Relaxed point defects in GeAsSe (Pnna)

Each is one defect in a periodic cell, named by the atoms that it adds and removes. Nearby atoms may have rearranged, and its site needn't be the most stable one. Unless it was free, the lattice is the bulk crystal's, which may come from another functional.

One interstitial Ag atom (AgAs16Ge16Se16, charge -2, atomic moments summing to 0.6 μB), loosely relaxed in r2SCAN+rVV10:
49
Lattice="10.1707 0 0 0 10.1881 0 0 0 11.9069" pbc="T T T"
Ag 3.389 10.002 0.531
Se 7.034 1.666 1.313
As 9.704 4.382 1.263
As 4.644 4.302 1.429
As 7.978 6.105 1.426
Se 0.35 8.759 1.432
Se 1.964 1.67 1.498
As 2.97 6.1 1.494
Se 5.471 8.676 1.471
Ge 8.831 2.498 2.809
Ge 1.194 5.158 2.939
Ge 6.33 0.149 2.983
Ge 3.653 2.609 3.011
Ge 6.377 5.084 3.015
Ge 9.041 7.7 2.962
Ge 1.181 0.041 3.123
Ge 4.023 7.641 3.092
Se 2.096 3.643 4.534
Se 7.383 3.564 4.5
As 7.947 9.266 4.505
As 4.625 0.894 4.626
Se 0.271 6.633 4.558
Se 5.475 6.582 4.632
As 2.943 9.271 4.576
As 9.651 0.844 4.737
As 0.465 9.482 7.189
Se 4.783 3.69 7.305
Se 2.771 6.629 7.34
As 5.685 9.41 7.263
As 2.208 1.026 7.371
As 7.334 1.059 7.422
Se 9.879 3.624 7.419
Se 8.114 6.64 7.413
Ge 3.927 0.005 8.813
Ge 9.006 0.046 8.93
Ge 6.199 2.645 8.903
Ge 3.819 5.187 8.878
Ge 1.163 2.569 8.98
Ge 8.987 5.13 9.026
Ge 1.292 7.73 8.98
Ge 6.599 7.725 8.951
Se 3.259 8.484 10.344
Se 4.731 1.555 10.437
As 2.249 4.167 10.495
As 7.209 4.222 10.49
As 5.535 6.021 10.465
Se 8.132 8.705 10.532
Se 9.935 1.5 10.568
As 0.517 5.908 10.647

One interstitial Ag atom (AgAs16Ge16Se16, atomic moments summing to 0.6 μB), relaxed in r2SCAN+rVV10:
49
Lattice="10.1707 0 0 0 10.1881 0 0 0 11.9069" pbc="T T T"
Ag 3.474 9.998 0.556
Se 7.181 1.619 1.335
As 9.759 4.311 1.43
Se 5.485 8.587 1.417
Se 0.407 8.67 1.382
Se 2.042 1.689 1.481
As 8.012 6.004 1.492
As 4.705 4.212 1.6
As 3.001 5.976 1.567
Ge 6.365 0.066 2.901
Ge 8.748 2.552 2.93
Ge 1.203 0.015 3.01
Ge 9.088 7.666 2.956
Ge 3.583 2.62 3.102
Ge 1.222 5.143 3.085
Ge 4.035 7.609 3.093
Ge 6.403 5.103 3.156
As 4.657 0.9 4.491
As 2.931 9.288 4.518
As 7.994 9.276 4.464
As 9.684 0.88 4.579
Se 7.359 3.551 4.634
Se 0.316 6.694 4.62
Se 2.092 3.595 4.663
Se 5.505 6.667 4.695
Se 4.737 3.607 7.247
Se 2.766 6.64 7.202
Se 8.104 6.692 7.289
As 2.167 1.009 7.412
Se 9.832 3.564 7.359
As 0.428 9.445 7.354
As 5.647 9.421 7.369
As 7.343 1.05 7.473
Ge 3.787 5.179 8.739
Ge 3.897 0.066 8.887
Ge 6.175 2.673 8.898
Ge 8.948 5.145 8.879
Ge 1.372 7.683 8.871
Ge 6.651 7.73 8.862
Ge 8.977 0.084 9.047
Ge 1.123 2.603 8.982
As 5.475 6.103 10.29
Se 3.167 8.509 10.328
As 2.204 4.278 10.428
As 7.174 4.333 10.405
Se 4.715 1.63 10.485
As 0.448 5.985 10.487
Se 8.038 8.692 10.543
Se 9.897 1.588 10.623

One interstitial P atom (As16Ge16PSe16, charge -3), loosely relaxed in r2SCAN+rVV10:
49
Lattice="10.1707 0 0 0 10.1881 0 0 0 11.9069" pbc="T T T"
Se 1.413 2.61 0.86
As 9.51 4.466 1.153
Se 7.165 1.488 1.424
P 2.779 0.98 1.528
As 7.8 6.226 1.484
Se 0.464 8.547 1.451
Se 5.334 8.621 1.487
As 3.076 5.847 1.572
As 4.738 4.054 1.678
Ge 1.159 4.911 2.812
Ge 8.878 2.521 2.868
Ge 9.125 7.583 3.009
Ge 1.373 10.075 3.044
Ge 6.387 10.128 3.009
Ge 4.019 7.51 3.142
Ge 3.706 2.351 3.154
Ge 6.445 5.029 3.157
Se 2.005 3.375 4.479
Se 0.319 6.405 4.536
As 8.105 9.195 4.522
As 9.796 0.804 4.571
Se 7.403 3.479 4.626
As 4.759 0.766 4.708
Se 5.515 6.546 4.706
As 2.966 9.118 4.672
Se 3.053 6.862 7.156
As 0.545 9.458 7.204
Se 4.761 3.541 7.291
As 7.209 0.883 7.43
Se 9.937 3.558 7.417
Se 8.124 6.531 7.366
As 2.282 0.991 7.476
As 5.542 9.205 7.495
Ge 3.789 5.222 8.678
Ge 9.017 0.023 8.842
Ge 1.319 7.589 8.809
Ge 6.138 2.521 8.931
Ge 6.707 7.605 8.944
Ge 1.195 2.544 9.035
Ge 8.989 5.028 9.019
Ge 3.842 10.105 9.073
As 5.51 5.982 10.326
As 2.326 4.239 10.441
As 7.168 4.169 10.448
Se 9.851 1.471 10.529
Se 2.841 8.571 10.514
Se 8.212 8.622 10.462
Se 4.793 1.474 10.598
As 0.455 5.804 10.696

One interstitial P atom (As16Ge16PSe16, charge -1), loosely relaxed in r2SCAN+rVV10:
49
Lattice="10.1707 0 0 0 10.1881 0 0 0 11.9069" pbc="T T T"
Se 1.511 2.669 0.848
P 2.86 1.002 1.445
Se 7.176 1.526 1.375
Se 0.479 8.465 1.418
As 9.585 4.392 1.486
Se 5.421 8.562 1.494
As 3.026 5.861 1.648
As 7.848 6.141 1.639
As 4.727 4.107 1.71
Ge 8.726 2.552 2.864
Ge 1.446 10.064 2.89
Ge 6.386 10.146 2.976
Ge 3.723 2.353 3.127
Ge 1.22 4.993 3.082
Ge 9.152 7.623 3.065
Ge 4.027 7.549 3.157
Ge 6.373 5.065 3.266
As 9.908 0.947 4.343
As 8.166 9.351 4.471
Se 2.072 3.331 4.558
As 2.96 9.184 4.643
As 4.787 0.779 4.693
Se 7.435 3.481 4.652
Se 0.355 6.542 4.681
Se 5.465 6.603 4.798
Se 4.808 3.484 7.173
Se 2.958 6.755 7.157
Se 9.843 3.393 7.308
Se 8.029 6.613 7.259
As 0.432 9.292 7.442
As 7.239 0.816 7.467
As 2.19 0.859 7.511
As 5.521 9.219 7.495
Ge 3.847 5.103 8.599
Ge 8.929 5.023 8.749
Ge 6.163 2.516 8.882
Ge 1.524 7.614 8.86
Ge 6.64 7.59 8.939
Ge 1.105 2.491 9
Ge 3.861 10.135 9.086
Ge 8.926 10.169 9.055
As 7.234 4.183 10.347
As 2.249 4.26 10.295
As 0.448 5.934 10.29
As 5.491 5.908 10.282
Se 9.862 1.473 10.633
Se 4.729 1.592 10.55
Se 2.916 8.557 10.561
Se 8.071 8.554 10.569

One interstitial P atom (As16Ge16PSe16, charge +1), relaxed in r2SCAN+rVV10:
49
Lattice="10.1707 0 0 0 10.1881 0 0 0 11.9069" pbc="T T T"
P 4.099 0.387 0.76
Se 5.791 8.657 1.249
Se 0.345 8.756 1.301
Se 7.415 1.714 1.404
Se 1.955 1.981 1.41
As 3.061 5.986 1.448
As 4.815 4.26 1.525
As 9.879 4.305 1.647
As 8.123 6.085 1.605
Ge 1.234 0.155 2.799
Ge 4.129 7.724 2.811
Ge 6.53 0.115 2.888
Ge 3.659 2.688 3.011
Ge 9.21 7.762 3.038
Ge 8.769 2.682 3.108
Ge 1.416 5.232 3.176
Ge 6.429 5.191 3.156
As 2.991 9.375 4.238
As 4.723 0.952 4.377
As 9.869 1.007 4.525
As 8.129 9.405 4.534
Se 5.466 6.835 4.558
Se 7.282 3.634 4.712
Se 2.355 3.715 4.725
Se 0.524 6.839 4.652
Se 2.938 6.517 7.203
Se 7.839 6.527 7.21
Se 9.7 3.401 7.257
As 2.078 0.808 7.421
As 0.34 9.21 7.384
Se 4.696 3.255 7.5
As 5.444 9.256 7.496
As 7.2 0.828 7.6
Ge 8.8 5.007 8.734
Ge 3.76 5.003 8.814
Ge 1.454 7.521 8.774
Ge 0.975 2.464 8.902
Ge 6.521 7.556 8.9
Ge 3.679 10.051 9.03
Ge 6.211 2.455 9.144
Ge 8.926 10.052 9.077
As 2.01 4.185 10.342
As 0.316 5.943 10.256
As 5.399 5.957 10.388
As 7.179 4.258 10.488
Se 8.027 8.439 10.528
Se 2.763 8.481 10.513
Se 9.787 1.473 10.585
Se 4.405 1.477 10.708

One interstitial P atom (As16Ge16PSe16, charge +3), loosely relaxed in r2SCAN+rVV10:
49
Lattice="10.1707 0 0 0 10.1881 0 0 0 11.9069" pbc="T T T"
P 1.816 3.655 0.573
Se 2.491 1.452 1.178
Se 7.319 1.573 1.287
Se 0.414 8.604 1.344
As 9.917 4.32 1.481
Se 5.837 8.402 1.481
As 4.793 4.271 1.613
As 3.034 5.987 1.582
As 7.597 6.599 1.622
Ge 1.281 0.036 2.803
Ge 8.824 2.562 2.827
Ge 6.564 0.061 2.932
Ge 3.749 2.6 3.049
Ge 4.091 7.611 3.099
Ge 9.158 7.806 3.081
Ge 1.336 5.17 3.195
Ge 6.34 5.241 3.257
As 4.805 0.907 4.448
As 9.915 1.057 4.427
As 2.994 9.377 4.361
Se 7.588 3.711 4.529
Se 2.176 3.447 4.599
As 8.189 9.466 4.572
Se 0.284 6.637 4.699
Se 5.3 6.621 4.861
Se 7.837 6.554 7.167
Se 9.749 3.47 7.255
Se 2.755 6.471 7.329
Se 4.642 3.382 7.372
As 2.167 0.857 7.524
As 7.209 0.867 7.511
As 0.428 9.268 7.478
As 5.436 9.314 7.511
Ge 8.771 5.061 8.711
Ge 3.858 5.038 8.82
Ge 0.863 2.382 8.91
Ge 6.511 7.568 8.854
Ge 6.145 2.492 9.015
Ge 1.461 7.63 8.96
Ge 8.875 10.093 9.05
Ge 3.806 10.169 9.161
As 1.813 4.237 10.182
As 7.192 4.214 10.409
As 5.455 5.961 10.408
As 0.137 6.1 10.36
Se 8.07 8.396 10.477
Se 9.716 1.467 10.632
Se 2.919 8.529 10.609
Se 4.759 1.528 10.68

One interstitial P atom (As16Ge16PSe16, charge -2, atomic moments summing to 0.6 μB), loosely relaxed in r2SCAN+rVV10:
49
Lattice="10.1707 0 0 0 10.1881 0 0 0 11.9069" pbc="T T T"
Se 1.436 2.634 0.861
Se 7.141 1.505 1.38
As 9.539 4.448 1.356
Se 0.471 8.494 1.44
P 2.813 0.997 1.483
Se 5.356 8.587 1.492
As 3.023 5.864 1.614
As 7.812 6.2 1.567
As 4.708 4.095 1.706
Ge 8.787 2.53 2.827
Ge 1.179 4.961 2.977
Ge 1.411 10.066 2.965
Ge 6.375 10.138 2.989
Ge 3.703 2.354 3.144
Ge 9.132 7.607 3.052
Ge 6.396 5.058 3.212
Ge 4.008 7.528 3.159
As 9.859 0.884 4.453
Se 2.025 3.344 4.531
As 8.138 9.295 4.494
Se 7.441 3.49 4.613
Se 0.325 6.478 4.633
As 4.769 0.78 4.704
As 2.961 9.162 4.662
Se 5.477 6.576 4.764
Se 4.811 3.511 7.212
Se 2.954 6.777 7.191
Se 9.888 3.452 7.347
Se 8.082 6.58 7.298
As 0.492 9.369 7.308
As 7.232 0.844 7.436
As 2.238 0.91 7.491
As 5.542 9.212 7.498
Ge 3.835 5.135 8.638
Ge 6.167 2.518 8.897
Ge 8.977 5.027 8.855
Ge 1.442 7.635 8.886
Ge 6.681 7.592 8.942
Ge 8.976 10.178 8.94
Ge 1.151 2.507 9.011
Ge 3.867 10.129 9.082
As 5.506 5.939 10.305
As 2.295 4.233 10.362
As 7.222 4.182 10.379
As 0.479 5.871 10.447
Se 8.153 8.576 10.516
Se 9.861 1.457 10.578
Se 4.774 1.55 10.572
Se 2.935 8.566 10.565

One interstitial P atom (As16Ge16PSe16, atomic moments summing to 0.6 μB), loosely relaxed in r2SCAN+rVV10:
49
Lattice="10.1707 0 0 0 10.1881 0 0 0 11.9069" pbc="T T T"
Se 1.648 2.77 0.723
P 2.89 1.043 1.426
Se 7.206 1.535 1.378
Se 0.481 8.469 1.384
As 9.631 4.361 1.546
Se 5.479 8.534 1.465
As 3.031 5.856 1.633
As 4.755 4.122 1.713
As 7.885 6.099 1.662
Ge 1.425 10.087 2.828
Ge 8.702 2.544 2.921
Ge 6.407 10.135 2.95
Ge 3.757 2.374 3.132
Ge 1.26 5.018 3.13
Ge 4.048 7.548 3.107
Ge 9.177 7.622 3.059
Ge 6.372 5.071 3.294
As 9.91 0.925 4.342
As 8.168 9.338 4.463
Se 2.094 3.32 4.568
As 2.955 9.191 4.557
As 4.793 0.76 4.652
Se 7.399 3.473 4.69
Se 0.378 6.567 4.696
Se 5.438 6.621 4.8
Se 4.782 3.474 7.208
Se 2.928 6.663 7.244
Se 9.82 3.453 7.253
Se 7.998 6.634 7.269
As 7.233 0.817 7.445
As 2.18 0.855 7.481
As 5.494 9.236 7.517
As 0.445 9.265 7.465
Ge 3.906 5.08 8.679
Ge 8.918 5.05 8.745
Ge 1.031 2.469 8.916
Ge 6.179 2.507 8.895
Ge 1.517 7.611 8.924
Ge 6.604 7.59 8.957
Ge 8.896 10.131 9.035
Ge 3.829 10.157 9.099
As 2.155 4.207 10.24
As 0.408 5.937 10.346
As 7.245 4.184 10.354
As 5.494 5.911 10.359
Se 9.778 1.502 10.557
Se 4.744 1.589 10.556
Se 8.055 8.542 10.576
Se 2.918 8.575 10.595

One interstitial P atom (As16Ge16PSe16, charge +2, atomic moments summing to 0.6 μB), loosely relaxed in r2SCAN+rVV10:
49
Lattice="10.1707 0 0 0 10.1881 0 0 0 11.9069" pbc="T T T"
P 1.782 3.679 0.406
Se 7.285 1.454 1.254
Se 2.592 1.068 1.355
As 9.896 4.322 1.39
Se 0.466 8.422 1.443
As 4.772 4.062 1.614
As 3.031 5.789 1.579
As 7.565 6.519 1.611
Se 5.765 8.316 1.566
Ge 8.9 2.45 2.683
Ge 1.419 9.978 2.944
Ge 3.669 2.402 3.038
Ge 6.53 10.186 2.969
Ge 9.117 7.69 3.116
Ge 1.277 5.055 3.175
Ge 6.334 5.077 3.203
Ge 4.042 7.475 3.179
As 9.952 0.973 4.363
Se 7.636 3.552 4.421
As 4.78 0.812 4.528
Se 2.097 3.327 4.574
As 3.048 9.193 4.614
As 8.195 9.412 4.563
Se 0.243 6.505 4.726
Se 5.317 6.421 4.848
Se 9.714 3.546 7.227
Se 7.789 6.684 7.186
Se 2.825 6.668 7.258
Se 4.653 3.525 7.361
As 0.418 9.457 7.43
As 2.186 1.01 7.504
As 5.456 9.392 7.549
As 7.194 0.969 7.555
Ge 8.761 5.163 8.672
Ge 3.872 5.219 8.781
Ge 0.915 2.578 8.892
Ge 6.554 7.71 8.942
Ge 1.452 7.785 8.861
Ge 6.101 2.605 9.034
Ge 8.905 0.064 9.08
Ge 3.791 0.09 9.156
As 1.831 4.493 10.123
As 0.141 6.256 10.25
As 7.202 4.316 10.401
As 5.462 6.062 10.425
Se 8.114 8.569 10.539
Se 9.795 1.628 10.634
Se 2.864 8.635 10.58
Se 4.679 1.658 10.686

One interstitial Mg atom (As16Ge16MgSe16, charge +2), relaxed in r2SCAN+rVV10:
49
Lattice="10.1707 0 0 0 10.1881 0 0 0 11.9069" pbc="T T T"
Mg 3.801 0.008 0.316
Se 7.242 1.567 1.359
Se 0.434 8.611 1.357
Se 5.467 8.582 1.427
Se 2.177 1.625 1.468
As 8.069 5.93 1.546
As 4.716 4.211 1.63
As 9.8 4.206 1.582
As 2.968 5.93 1.612
Ge 6.394 0.034 2.934
Ge 1.241 10.157 2.948
Ge 8.663 2.561 3.005
Ge 9.152 7.615 2.98
Ge 3.993 7.583 3.118
Ge 3.658 2.608 3.158
Ge 1.264 5.089 3.207
Ge 6.399 5.107 3.194
As 4.697 0.867 4.535
As 9.732 0.903 4.476
As 2.93 9.292 4.526
As 8.055 9.259 4.455
Se 2.136 3.504 4.726
Se 7.291 3.523 4.691
Se 0.359 6.687 4.684
Se 5.53 6.718 4.694
Se 4.775 3.567 7.223
Se 2.886 6.681 7.2
Se 9.778 3.525 7.304
Se 8.038 6.715 7.278
As 2.072 0.944 7.383
As 5.635 9.377 7.393
As 7.349 0.976 7.513
As 0.356 9.339 7.481
Ge 3.822 5.132 8.719
Ge 3.841 0.053 8.816
Ge 8.907 5.133 8.793
Ge 1.429 7.61 8.823
Ge 1.06 2.582 8.942
Ge 6.227 2.668 8.872
Ge 6.612 7.693 8.914
Ge 8.933 0.042 9.161
As 5.467 6.031 10.322
Se 3.122 8.54 10.343
Se 4.533 1.728 10.39
As 2.155 4.287 10.35
As 7.208 4.307 10.409
As 0.413 6.017 10.377
Se 7.959 8.663 10.623
Se 9.898 1.589 10.653

One interstitial Mg atom (As16Ge16MgSe16), loosely relaxed in r2SCAN+rVV10:
49
Lattice="10.1707 0 0 0 10.1881 0 0 0 11.9069" pbc="T T T"
Mg 3.991 0.074 0.346
As 9.677 4.305 1.233
Se 6.931 1.529 1.291
As 7.948 6.019 1.431
Se 0.365 8.662 1.386
Se 2.155 1.493 1.495
As 3.008 5.895 1.541
Se 5.47 8.513 1.511
As 4.693 4.107 1.613
Ge 8.814 2.381 2.745
Ge 1.146 5.042 2.941
Ge 9.062 7.613 2.935
Ge 6.352 0.02 2.99
Ge 6.443 5.005 3.12
Ge 3.989 7.478 3.145
Ge 1.199 10.087 3.086
Ge 3.588 2.545 3.158
Se 7.479 3.444 4.521
Se 0.299 6.573 4.542
As 7.987 9.183 4.498
As 4.631 0.824 4.576
Se 1.965 3.503 4.582
As 2.932 9.174 4.575
As 9.688 0.769 4.684
Se 5.49 6.513 4.693
Se 4.768 3.698 7.213
As 0.397 9.446 7.178
As 2.136 0.994 7.326
Se 8.135 6.646 7.348
Se 2.707 6.731 7.334
As 7.291 1.015 7.423
Se 9.794 3.576 7.389
As 5.624 9.354 7.359
Ge 3.826 0.009 8.802
Ge 6.202 2.706 8.817
Ge 3.751 5.192 8.763
Ge 8.971 0.033 8.934
Ge 1.107 2.555 8.942
Ge 6.637 7.687 8.878
Ge 8.979 5.131 8.986
Ge 1.236 7.758 9.019
Se 4.521 1.742 10.313
As 5.453 6.087 10.326
As 2.215 4.177 10.426
As 7.134 4.302 10.431
Se 3.214 8.589 10.448
Se 8.032 8.699 10.51
Se 9.911 1.478 10.558
As 0.479 5.896 10.637

One interstitial Mg atom (As16Ge16MgSe16, charge -2), relaxed in r2SCAN+rVV10:
49
Lattice="10.1707 0 0 0 10.1881 0 0 0 11.9069" pbc="T T T"
Mg 4.34 0.204 0.375
As 4.614 4.343 1.23
As 9.677 4.33 1.204
Se 6.602 1.51 1.339
As 8 6.11 1.368
Se 0.329 8.764 1.359
Se 2.328 1.456 1.487
As 2.893 6.075 1.485
Se 5.499 8.481 1.679
Ge 8.778 2.321 2.642
Ge 1.168 5.03 2.898
Ge 6.368 5.025 2.868
Ge 9.077 7.675 2.921
Ge 3.84 2.632 3.138
Ge 1.285 10.132 3.056
Ge 6.251 0.038 3.201
Ge 3.937 7.455 3.194
Se 7.419 3.468 4.33
Se 1.946 3.466 4.488
Se 0.275 6.558 4.49
As 8.075 9.25 4.522
Se 5.439 6.347 4.629
As 2.856 9.097 4.635
As 9.778 0.858 4.66
As 4.513 0.717 4.839
As 5.69 9.413 7.208
Se 4.864 3.835 7.309
As 0.398 9.405 7.273
As 2.092 0.997 7.363
As 7.343 1.05 7.409
Se 9.833 3.693 7.425
Se 8.11 6.743 7.475
Se 2.902 6.751 7.481
Ge 3.889 0 8.719
Ge 6.268 2.71 8.836
Ge 8.941 0.035 8.991
Ge 1.094 2.595 8.957
Ge 3.864 5.198 9
Ge 8.96 5.202 9.041
Ge 6.452 7.707 9.028
Ge 1.373 7.79 9.072
Se 4.526 1.771 10.224
As 2.177 4.179 10.486
As 7.275 4.161 10.522
Se 3.333 8.663 10.507
Se 9.894 1.534 10.572
Se 8.038 8.74 10.593
As 5.538 5.894 10.712
As 0.5 5.968 10.669

One interstitial Mg atom (As16Ge16MgSe16, charge -1, atomic moments summing to 0.6 μB), relaxed in r2SCAN+rVV10:
49
Lattice="10.1707 0 0 0 10.1881 0 0 0 11.9069" pbc="T T T"
Se 6.908 1.729 1.067
As 9.776 4.391 1.219
Se 5.518 8.647 1.33
Se 2.014 1.566 1.361
As 4.664 4.26 1.367
As 3.065 6.143 1.395
As 8.012 6.084 1.37
Se 0.387 8.615 1.435
Ge 8.933 2.27 2.424
Ge 6.347 0.157 2.771
Ge 3.633 2.5 2.846
Ge 1.296 5.233 2.79
Ge 6.419 5.043 2.925
Ge 8.974 7.704 2.943
Ge 4.157 7.652 2.985
Ge 1.276 10.175 3.006
Se 7.472 3.356 4.277
As 7.96 9.391 4.429
As 4.694 0.897 4.498
Se 2.237 3.763 4.47
Se 0.27 6.557 4.538
As 3.047 9.266 4.47
Se 5.537 6.517 4.563
As 9.834 0.775 4.709
Mg 9.834 3.956 5.088
Se 2.849 6.53 7.237
As 0.454 9.3 7.247
Se 4.806 3.513 7.291
Se 8.027 6.497 7.321
As 5.583 9.28 7.333
As 2.188 0.856 7.396
As 7.253 0.889 7.475
Se 9.665 3.307 7.568
Ge 3.821 5.057 8.789
Ge 1.43 7.612 8.881
Ge 6.57 7.607 8.905
Ge 3.864 10.074 8.939
Ge 6.137 2.493 8.985
Ge 8.881 5.071 9
Ge 8.992 10.126 8.961
Ge 1.209 2.398 9.053
As 2.209 4.154 10.437
As 5.458 5.958 10.405
Se 4.647 1.471 10.521
As 7.152 4.169 10.503
As 0.484 5.919 10.47
Se 3.043 8.479 10.474
Se 8.14 8.514 10.474
Se 9.937 1.38 10.62

One interstitial Mg atom (As16Ge16MgSe16, charge +1, atomic moments summing to 0.6 μB), relaxed in r2SCAN+rVV10:
49
Lattice="10.1707 0 0 0 10.1881 0 0 0 11.9069" pbc="T T T"
Mg 3.819 0.033 0.324
Se 7.162 1.569 1.36
Se 5.462 8.591 1.434
Se 0.44 8.65 1.375
Se 2.159 1.61 1.483
As 9.771 4.247 1.455
As 8.052 5.977 1.48
As 4.711 4.195 1.6
As 2.984 5.937 1.568
Ge 8.712 2.541 2.947
Ge 6.387 0.03 2.964
Ge 9.132 7.635 2.959
Ge 1.23 10.164 3.012
Ge 1.23 5.091 3.106
Ge 6.417 5.105 3.135
Ge 3.989 7.577 3.108
Ge 3.649 2.607 3.154
As 9.7 0.876 4.543
As 8.04 9.237 4.485
As 4.677 0.862 4.552
Se 7.338 3.55 4.637
Se 0.342 6.658 4.634
As 2.928 9.262 4.552
Se 2.106 3.545 4.679
Se 5.512 6.669 4.67
Se 4.8 3.606 7.25
Se 2.82 6.663 7.26
Se 8.056 6.678 7.321
As 2.087 0.964 7.367
Se 9.785 3.558 7.352
As 0.379 9.365 7.369
As 5.638 9.375 7.384
As 7.352 0.98 7.486
Ge 3.846 0.062 8.813
Ge 3.8 5.134 8.764
Ge 6.253 2.672 8.88
Ge 8.936 5.139 8.893
Ge 1.376 7.656 8.904
Ge 6.612 7.694 8.921
Ge 1.072 2.569 8.955
Ge 8.962 0.015 9.083
As 5.464 6.044 10.345
Se 4.549 1.737 10.391
As 2.181 4.221 10.41
Se 3.185 8.56 10.373
As 7.189 4.31 10.455
As 0.453 5.953 10.494
Se 9.894 1.542 10.626
Se 8 8.661 10.598

One interstitial Fe atom (As16FeGe16Se16, charge +2, atomic moments summing to 3.7 μB), loosely relaxed in r2SCAN+rVV10:
49
Lattice="10.1707 0 0 0 10.1881 0 0 0 11.9069" pbc="T T T"
Fe 4.662 0.873 0.794
Se 7.214 1.441 1.312
Se 0.469 8.578 1.291
Se 5.395 8.666 1.288
Se 2.321 1.612 1.401
As 9.789 4.149 1.544
As 2.945 5.889 1.527
As 8.101 5.924 1.498
As 4.713 4.187 1.635
Ge 1.301 10.154 2.841
Ge 9.208 7.602 2.93
Ge 6.412 10.09 2.949
Ge 8.601 2.565 2.994
Ge 3.936 7.619 2.978
Ge 6.41 5.153 3.135
Ge 3.674 2.598 3.197
Ge 1.267 5.049 3.171
As 9.767 0.895 4.376
As 8.123 9.219 4.447
As 4.712 0.811 4.538
As 2.916 9.276 4.474
Se 0.368 6.646 4.648
Se 5.498 6.794 4.572
Se 2.147 3.503 4.733
Se 7.236 3.546 4.654
Se 2.898 6.7 7.242
Se 4.741 3.522 7.26
Se 9.749 3.495 7.288
Se 7.941 6.683 7.27
As 2.084 0.909 7.454
As 7.266 0.903 7.53
As 0.356 9.316 7.496
As 5.513 9.328 7.477
Ge 3.793 5.114 8.736
Ge 8.872 5.117 8.762
Ge 1.016 2.563 8.945
Ge 6.214 2.632 8.893
Ge 1.477 7.651 8.899
Ge 6.558 7.658 8.942
Ge 3.76 10.171 8.982
Ge 8.905 0.005 9.148
As 2.096 4.276 10.34
As 0.369 6.014 10.339
Se 4.53 1.738 10.43
As 7.2 4.287 10.405
As 5.433 5.993 10.351
Se 2.916 8.632 10.547
Se 9.811 1.601 10.634
Se 7.961 8.611 10.615

One interstitial Fe atom (As16FeGe16Se16, charge +4), relaxed in r2SCAN+rVV10:
49
Lattice="10.1707 0 0 0 10.1881 0 0 0 11.9069" pbc="T T T"
Fe 3.84 0.009 0.161
Se 2.383 1.374 1.29
Se 7.163 1.572 1.283
Se 0.478 8.532 1.286
Se 5.226 8.726 1.267
As 9.783 4.148 1.516
As 2.946 5.878 1.545
As 8.075 5.906 1.487
As 4.708 4.179 1.559
Ge 6.337 0.025 2.849
Ge 8.607 2.532 2.932
Ge 9.186 7.563 2.912
Ge 1.261 10.085 2.872
Ge 3.741 2.535 3.096
Ge 1.243 5.025 3.136
Ge 6.39 5.092 3.108
Ge 3.867 7.565 3.069
As 8.04 9.232 4.324
As 9.724 0.868 4.357
As 4.712 0.816 4.526
Se 5.539 6.786 4.538
As 2.887 9.271 4.523
Se 2.093 3.342 4.567
Se 7.269 3.527 4.632
Se 0.357 6.611 4.64
Se 9.835 3.56 7.286
Se 7.974 6.679 7.28
As 2.029 0.918 7.414
Se 4.648 3.46 7.398
Se 2.939 6.791 7.383
As 5.625 9.348 7.387
As 7.344 0.946 7.522
As 0.289 9.326 7.491
Ge 3.828 0.023 8.796
Ge 8.895 5.12 8.776
Ge 6.283 2.652 8.895
Ge 3.795 5.135 8.856
Ge 1.32 7.619 8.873
Ge 6.611 7.694 8.938
Ge 1.042 2.585 8.966
Ge 8.912 0.048 9.194
As 2.11 4.27 10.425
As 0.37 6.01 10.443
As 5.484 6.043 10.373
Se 4.488 1.579 10.531
As 7.204 4.291 10.458
Se 3.149 8.659 10.525
Se 7.952 8.663 10.649
Se 9.839 1.633 10.664

One interstitial Fe atom (As16FeGe16Se16, atomic moments summing to 2.2 μB), loosely relaxed in r2SCAN+rVV10:
49
Lattice="10.1707 0 0 0 10.1881 0 0 0 11.9069" pbc="T T T"
Fe 4.816 2.049 0.991
Se 7.142 1.388 1.324
As 4.818 4.454 1.282
Se 0.368 8.564 1.284
Se 2.259 1.573 1.356
Se 5.397 8.516 1.357
As 2.862 5.904 1.514
As 8.124 5.867 1.539
As 9.79 4.073 1.599
Ge 1.298 10.129 2.79
Ge 8.566 2.475 2.998
Ge 3.965 7.529 2.981
Ge 9.166 7.571 2.959
Ge 6.274 10.027 2.963
Ge 3.802 2.442 3.096
Ge 6.348 5.094 3.085
Ge 1.288 4.986 3.166
As 9.751 0.83 4.376
As 2.824 9.129 4.443
As 8.06 9.191 4.449
As 4.596 0.655 4.618
Se 7.125 3.436 4.613
Se 0.366 6.594 4.641
Se 5.441 6.637 4.636
Se 2.321 3.491 4.663
Se 7.998 6.706 7.248
Se 9.808 3.51 7.271
Se 4.729 3.56 7.259
Se 2.893 6.693 7.269
As 2.136 0.905 7.513
As 7.254 0.925 7.496
As 0.389 9.335 7.5
As 5.5 9.345 7.464
Ge 8.896 5.123 8.743
Ge 3.805 5.124 8.774
Ge 6.184 2.634 8.895
Ge 1.491 7.671 8.933
Ge 6.568 7.664 8.904
Ge 1.038 2.567 8.956
Ge 8.894 0.027 9.115
Ge 3.81 10.18 9.075
As 0.371 6.012 10.349
As 2.099 4.272 10.373
As 7.234 4.284 10.379
As 5.478 6.006 10.368
Se 4.618 1.751 10.507
Se 9.784 1.622 10.621
Se 2.924 8.611 10.593
Se 7.972 8.621 10.586
